Relaxed structures from a DFT study of P on C's site next to a vacancy of Si in SiC (P63mc)

They can include metastable forms and reference structures, such as a clean host or a free molecule. Learned potentials proposed many of the starting structures, and made any amorphous part.

A periodic cell (C79PSi79, charge -2, net moment 1 μB), relaxed in HSE06:
159
Lattice="-6.1558 10.6622 0 7.6948 -2.6655 -10.0772 -12.3116 -5.3311 0" pbc="T T T"
Si -3.059 -5.328 -10.056
Si 0.002 -5.325 -10.074
Si -7.698 -2.66 -10.071
Si -4.618 -2.686 -10.066
Si -1.538 -2.674 -10.067
Si -9.235 0.03 -10.066
Si -6.154 -0.001 -10.074
Si -3.078 -0.005 -10.075
Si -0.002 0.008 -10.074
Si 3.076 0.016 -10.075
Si 6.135 0.01 -10.055
Si -7.689 2.675 -10.075
Si 1.541 2.685 -10.072
Si 0.004 5.362 -10.068
C -6.278 -5.313 -8.251
C -2.961 -5.327 -8.248
C -7.698 -2.65 -8.185
C -4.619 -2.692 -8.188
C -1.544 -2.666 -8.182
C 1.52 -2.659 -8.19
C 4.565 -2.658 -8.192
C -9.235 0.039 -8.177
C -6.148 -0.006 -8.186
C -3.082 -0.005 -8.186
C -0.015 0.011 -8.186
C 3.036 0.009 -8.189
C -7.637 2.665 -8.189
C -4.595 2.666 -8.188
C -1.532 2.679 -8.187
C 1.538 2.692 -8.184
C -6.117 5.331 -8.186
C -3.068 5.337 -8.188
C 0.007 5.373 -8.178
P -10.765 3.326 -7.973
Si -6.15 -3.627 -7.576
Si -3.092 -3.635 -7.573
Si -0.01 -3.558 -7.562
Si -7.696 -0.883 -7.557
Si -4.618 -0.919 -7.562
Si -1.546 -0.897 -7.561
Si 1.522 -0.88 -7.562
Si 4.613 -0.865 -7.579
Si -6.13 1.774 -7.559
Si -3.069 1.775 -7.561
Si 0.004 1.789 -7.56
Si 3.079 1.785 -7.565
Si -4.601 4.445 -7.559
Si -7.688 4.456 -7.574
Si -1.53 4.462 -7.556
Si 1.542 4.477 -7.55
Si -3.099 7.118 -7.561
Si -9.168 1.822 -7.502
Si -0.06 7.16 -7.501
C -7.701 -6.226 -5.673
C -9.234 -3.554 -5.668
C -6.153 -3.577 -5.672
C -3.079 -3.577 -5.668
C -10.772 -0.879 -5.657
C -7.691 -0.897 -5.661
C -4.618 -0.902 -5.667
C -1.542 -0.893 -5.665
C 1.533 -0.886 -5.665
C -6.147 1.771 -5.662
C -3.075 1.774 -5.666
C 0.001 1.781 -5.667
C -7.684 4.435 -5.666
C -4.612 4.442 -5.661
C -1.539 4.445 -5.662
C -6.158 7.107 -5.662
C -3.087 7.112 -5.662
C -12.33 1.765 -5.616
C -9.212 1.763 -5.617
C -10.769 4.391 -5.539
Si -6.118 -5.375 -5.071
Si -7.679 -2.684 -5.052
Si -4.617 -2.693 -5.056
Si 3.088 -0.004 -5.051
Si -9.267 5.288 -5.066
Si -10.768 -2.66 -5.045
Si -1.552 -2.68 -5.048
Si -12.315 0.001 -5.022
Si -9.223 -0.003 -5.026
Si -6.153 -0.008 -5.043
Si -3.084 -0.009 -5.049
Si -0.004 0 -5.046
Si -13.857 2.674 -5.03
Si -10.77 2.677 -5.006
Si -7.686 2.67 -5.03
Si -4.615 2.665 -5.042
Si -1.539 2.669 -5.044
Si -6.162 5.328 -5.042
Si -3.079 5.338 -5.04
Si -4.624 8 -5.04
C -9.229 -5.33 -3.162
C -10.769 -2.658 -3.162
C -7.689 -2.67 -3.16
C -4.616 -2.67 -3.157
C -6.157 -0.001 -3.151
C -3.087 -0.001 -3.164
C -0.003 0.012 -3.159
C -4.621 2.669 -3.156
C -1.544 2.675 -3.163
C -3.079 5.343 -3.154
C -7.694 8.002 -3.151
C -12.312 -0.007 -3.136
C -9.231 -0.004 -3.143
C -10.771 2.636 -3.108
C -13.855 2.669 -3.139
C -7.688 2.67 -3.139
C -12.319 5.33 -3.144
C -9.218 5.334 -3.14
C -6.152 5.339 -3.146
C -4.62 8.008 -3.148
Si -10.759 -4.433 -2.54
Si -7.687 -4.445 -2.521
Si -12.312 -1.782 -2.508
Si -9.222 -1.778 -2.523
Si -6.153 -1.782 -2.525
Si -3.082 -1.777 -2.525
Si -13.849 0.891 -2.512
Si -10.771 0.877 -2.496
Si -7.696 0.891 -2.515
Si -4.621 0.893 -2.522
Si -1.554 0.899 -2.539
Si -15.388 3.562 -2.516
Si -12.306 3.556 -2.516
Si -9.237 3.557 -2.515
Si -6.156 3.563 -2.514
Si -3.085 3.565 -2.526
Si -10.771 6.209 -2.53
Si -7.696 6.225 -2.514
Si -4.617 6.231 -2.514
Si -6.159 8.9 -2.519
C -10.743 -4.426 -0.669
C -1.569 0.909 -0.668
C -3.096 3.574 -0.653
C -12.312 -1.788 -0.625
C -9.216 -1.769 -0.649
C -6.15 -1.772 -0.628
C -13.849 0.889 -0.62
C -10.773 0.878 -0.607
C -7.697 0.897 -0.621
C -4.624 0.899 -0.628
C -15.385 3.562 -0.621
C -12.311 3.555 -0.617
C -9.234 3.561 -0.616
C -6.161 3.571 -0.62
C -13.845 6.225 -0.623
C -10.769 6.225 -0.626
C -7.689 6.244 -0.614
C -4.619 6.245 -0.618
C -9.235 8.895 -0.628
C -6.156 8.92 -0.616
Si -12.312 -5.251 -0.06
Si -6.16 0.006 -0.001
Si -3.082 0.012 -0.001
Si -12.307 5.334 -0.001
Si -9.23 5.343 -0.001
Si -10.77 8.002 -0.002

A periodic cell (C79PSi79, charge -3), relaxed in HSE06:
159
Lattice="-6.1558 10.6622 0 7.6948 -2.6655 -10.0772 -12.3116 -5.3311 0" pbc="T T T"
Si -4.684 2.655 -10.039
Si -1.474 2.662 -10.035
C -6.159 -5.328 -8.189
C -3.086 -5.333 -8.19
C -7.695 -2.668 -8.192
C -4.616 -2.66 -8.196
C -1.534 -2.665 -8.193
C 1.542 -2.673 -8.195
C 4.615 -2.672 -8.192
C -9.23 -0.003 -8.184
C -6.162 -0.001 -8.192
C -3.073 0.007 -8.192
C 0.007 0.001 -8.183
C 3.077 -0.006 -8.193
C -10.779 2.663 -8.186
C -7.704 2.663 -8.188
C -4.64 2.652 -8.154
C 1.545 2.664 -8.185
C -6.157 5.327 -8.196
C 0.002 5.328 -8.187
C -1.515 2.654 -8.149
C -3.076 5.317 -7.972
Si -4.622 -6.223 -7.562
Si -6.155 -3.554 -7.565
Si -3.072 -3.553 -7.569
Si 0.016 -3.564 -7.571
Si -7.696 -0.891 -7.557
Si -4.614 -0.878 -7.57
Si -1.534 -0.889 -7.562
Si 1.54 -0.911 -7.566
Si 4.613 -0.908 -7.57
Si -9.241 1.777 -7.558
Si -3.076 1.79 -7.556
Si 3.077 1.769 -7.562
Si -7.685 4.448 -7.569
Si 1.529 4.447 -7.561
Si -4.588 4.463 -7.554
Si -3.078 7.057 -7.576
Si -0.016 7.099 -7.564
Si -6.164 1.778 -7.545
Si 0.007 1.772 -7.538
Si -1.566 4.463 -7.549
C -7.697 -6.216 -5.671
C -9.235 -3.558 -5.67
C -6.154 -3.548 -5.679
C -3.077 -3.549 -5.681
C -10.765 -0.89 -5.658
C -7.693 -0.891 -5.665
C -4.616 -0.87 -5.691
C -1.54 -0.887 -5.668
C 1.535 -0.888 -5.664
C -12.314 1.777 -5.656
C -9.238 1.777 -5.659
C -6.169 1.776 -5.658
C -3.077 1.788 -5.661
C -10.776 4.444 -5.666
C -7.7 4.442 -5.67
C -6.15 7.104 -5.67
C 0.009 1.77 -5.645
C -4.647 4.427 -5.636
C -1.505 4.428 -5.63
C -3.077 7.142 -5.643
Si -6.163 -5.326 -5.051
Si -4.614 -2.642 -5.058
Si -9.231 5.337 -5.051
Si -3.077 5.333 -5.093
Si -10.769 -2.667 -5.032
Si -7.696 -2.671 -5.041
Si -1.533 -2.671 -5.044
Si -12.307 -0.004 -5.029
Si -9.229 -0.002 -5.033
Si -6.154 0.005 -5.039
Si -3.08 0.012 -5.043
Si -0.001 -0.006 -5.031
Si 3.073 -0.004 -5.043
Si -10.779 2.667 -5.037
Si -7.698 2.67 -5.034
Si -4.626 2.67 -5.03
Si -1.531 2.669 -5.026
Si -6.157 5.327 -5.034
Si -4.611 7.996 -5.035
Si -1.547 8.001 -5.036
C -9.242 -5.334 -3.153
C -7.703 -2.676 -3.173
C -4.618 -2.624 -3.215
C -6.151 0.014 -3.173
C -3.083 0.013 -3.175
C -12.321 5.335 -3.17
C -9.227 5.338 -3.171
C -3.074 5.333 -3.165
C -7.691 7.987 -3.173
C -10.773 -2.664 -3.145
C -12.301 0.008 -3.139
C -9.227 0.001 -3.144
C -0.009 -0.006 -3.143
C -13.844 2.673 -3.143
C -10.769 2.675 -3.145
C -7.697 2.673 -3.147
C -4.617 2.664 -3.142
C -1.538 2.662 -3.139
C -6.158 5.334 -3.144
C -4.623 7.999 -3.143
Si -10.774 6.269 -2.601
Si -10.783 -4.445 -2.515
Si -7.7 -4.437 -2.519
Si -12.314 -1.775 -2.514
Si -9.222 -1.781 -2.503
Si -6.167 -1.762 -2.492
Si -3.067 -1.763 -2.492
Si -13.852 0.89 -2.525
Si -10.764 0.895 -2.511
Si -7.679 0.886 -2.503
Si -4.616 0.879 -2.517
Si -1.555 0.88 -2.5
Si -15.393 3.553 -2.519
Si -12.309 3.568 -2.513
Si -9.231 3.573 -2.513
Si -6.153 3.557 -2.516
Si -3.079 3.558 -2.523
Si -7.694 6.229 -2.515
Si -4.611 6.219 -2.524
Si -6.171 8.877 -2.501
C -6.339 -1.685 -0.72
C -9.054 8.977 -0.718
C -10.794 -4.443 -0.622
C -12.323 -1.761 -0.622
C -9.279 -1.783 -0.615
C -13.851 0.887 -0.626
C -10.766 0.903 -0.62
C -7.696 0.923 -0.615
C -4.617 0.883 -0.63
C -1.539 0.922 -0.612
C -12.318 3.547 -0.621
C -15.381 3.554 -0.624
C -9.223 3.564 -0.621
C -6.149 3.557 -0.621
C -3.083 3.557 -0.625
C -13.897 6.215 -0.628
C -7.651 6.218 -0.623
C -4.599 6.219 -0.624
C -6.116 8.875 -0.611
P -10.776 6.701 -0.447
Si -10.792 -2.662 -0.003
Si -7.674 -2.637 -0.026
Si -6.152 -0.055 -0.026
Si -3.082 -0.055 -0.024
Si -12.305 0.01 -0.007
Si -9.219 0.001 -0.009
Si -0.021 -0.006 -0.006
Si -4.618 2.645 -0.009
Si -16.915 2.666 0
Si -13.851 2.664 -0.005
Si -10.764 2.684 -0.002
Si -7.693 2.671 0.001
Si -1.542 2.673 -0.004
Si -15.41 5.335 -0.004
Si -6.139 5.334 -0.003
Si -3.074 5.327 -0.005
Si -7.718 8.025 -0.021
